Relaxed surfaces of NbSeO3F3 (P3)

Miller indices refer to the conventional cell with roughly a = 5.0 Å, c = 5.0 Å. A slab's termination, or an adsorbate's site, needn't be the most stable one. Unless it was free, the lattice is the bulk crystal's, which may come from another functional.

A (10-12) slab (15 F, 5 Nb, 15 O and 5 Se atoms), relaxed in r2SCAN+rVV10 with the first 18 atoms held:
40
Lattice="5.1198 0 0 0 10.1627 0 0 0 27.4178" pbc="T T F"
F 1.623 6.996 11.365
Se 0 0.111 11.722
O 0.524 1.738 11.732
Nb 0 3.636 11.968
F 4.543 5.415 12.249
O 3.633 0.282 12.548
F 1.514 3.999 13.042
O 0.964 9.653 12.991
F 4.183 3.127 13.53
Se 2.56 6.404 13.887
O 3.083 8.032 13.898
Nb 2.56 9.93 14.134
F 1.983 1.546 14.415
O 1.073 6.576 14.714
F 4.074 0.13 15.208
O 3.524 5.784 15.157
F 1.623 9.421 15.696
O 0.524 4.163 16.064
Se 5.093 8.777 7.789
O 3.557 8.047 8.183
O 5.116 0.001 8.61
O 0.951 7.624 8.738
Se 2.547 4.024 9.548
O 3.013 5.632 9.452
Nb 2.54 7.611 9.82
O 1.041 4.136 10.333
F 2.214 9.42 10.262
O 3.518 3.388 10.794
F 4.131 7.828 10.841
Se 0.089 2.562 16.067
Nb 5.094 6.165 16.347
F 4.453 7.869 16.61
O 3.599 2.644 16.857
O 0.985 2.015 17.405
F 1.508 6.441 17.356
F 4.172 5.424 17.798
Nb 2.622 2.552 18.452
F 1.751 4.052 19.037
F 2.407 0.946 19.315
F 4.116 2.896 19.503

A (0001) slab (9 F, 3 Nb, 9 O and 3 Se atoms), relaxed in r2SCAN+rVV10 with the first 8 atoms held:
24
Lattice="5.1198 0 0 -2.5599 4.4339 0 0 0 27.7599" pbc="T T F"
Se 2.56 1.478 12.354
O 3.524 0.317 13.159
O 1.073 1.224 13.159
O 3.083 2.893 13.159
Nb 0 0 14.292
F -0.577 1.415 15.406
F 1.623 3.226 15.406
F -1.046 4.226 15.406
Se 2.56 1.478 7.067
O 3.532 0.284 7.78
O 1.04 1.233 7.78
O 3.108 2.916 7.78
Nb 0 0 9.039
F -0.648 1.428 10.047
F 1.647 3.159 10.047
F -1 4.281 10.047
Se 2.56 1.478 17.657
O 3.534 0.287 18.374
O 1.042 1.229 18.374
O 3.104 2.917 18.374
Nb 0 0 19.647
F -0.698 1.407 20.616
F 1.69 3.126 20.616
F -0.993 4.334 20.616

A (11-20) slab (15 F, 5 Nb, 15 O and 5 Se atoms), relaxed in r2SCAN+rVV10 with the first 14 atoms held:
40
Lattice="4.9642 0 0 0 8.8678 0 0 0 28.021" pbc="T T F"
O 1.347 1.541 11.961
O 1.347 4.117 12.401
O 1.347 7.644 12.51
F 3.594 0.208 12.951
F 3.594 5.641 13.06
F 3.594 3.019 13.42
Nb 2.48 4.434 13.997
Se 0.543 7.39 13.997
O 1.347 5.975 14.521
O 1.347 8.551 14.961
O 1.347 3.21 15.07
F 3.594 4.641 15.511
F 3.594 1.208 15.62
F 3.594 7.453 15.98
O 1.692 7.943 7.399
F 1.77 3.7 7.458
F 3.583 5.487 7.99
Se 0.62 7.766 8.563
Nb 2.227 4.646 8.981
O 1.137 6.052 9.298
O 1.21 3.221 9.946
O 1.266 8.652 9.895
F 3.512 4.465 10.345
F 3.593 1.203 10.471
F 3.507 7.435 10.75
Nb 2.469 8.858 11.427
Se 0.506 2.935 11.476
Se 0.49 2.898 16.502
Nb 2.489 8.839 16.595
O 1.339 1.592 17.107
O 1.26 4.182 17.464
O 1.401 7.769 17.737
F 3.66 0.331 18.022
F 3.615 5.887 18.544
F 3.726 3.353 18.554
Nb 2.319 4.602 18.95
Se 0.821 7.732 19.455
O 1.254 5.984 19.672
O 1.963 8.492 20.268
F 2.04 3.601 20.472

A (11-21) slab (15 F, 5 Nb, 15 O and 5 Se atoms), relaxed in r2SCAN+rVV10 with the first 16 atoms held:
40
Lattice="7.1313 0 0 -1.6177 6.9454 0 0 0 26.5999" pbc="T T F"
F 3.395 3.231 11.844
F 1.299 0.511 11.94
Se 4.053 0.556 11.896
O 2.304 5.8 11.993
F 5.311 5.3 12.26
O 5.681 0.746 12.384
O 0.782 3.478 12.481
Nb -1.509 6.859 13.284
F -0.061 5.975 14.119
Se 0.598 3.3 14.172
F 4.974 3.254 14.216
O 0.466 1.598 14.268
F 3.473 1.098 14.535
O 2.226 3.49 14.659
O 4.458 6.221 14.756
Nb 3.784 2.657 15.559
F 6.265 0.896 7.216
F 3.807 1.601 7.823
O -0.779 5.305 7.8
Nb 5.392 1.39 8.764
O 5.929 3.032 9.24
Se -1.114 4.955 9.307
F 3.182 4.744 9.629
F 6.648 0.324 9.724
F 1.627 2.552 9.987
O 0.453 4.961 10.114
O 4.151 0.784 10.225
Nb 1.967 4.121 10.926
Se 3.92 6.063 16.333
F 5.332 1.888 16.377
O 4.075 4.37 16.569
F 0.566 5.294 16.819
O 2.791 1.931 17.137
O 5.35 6.509 17.176
Nb -0.398 5.769 18.344
O 4.435 0.619 18.787
Se 3.187 1.624 18.795
O 1.766 0.427 19.055
F 0.757 4.592 19.248
F 5.361 4.955 19.309
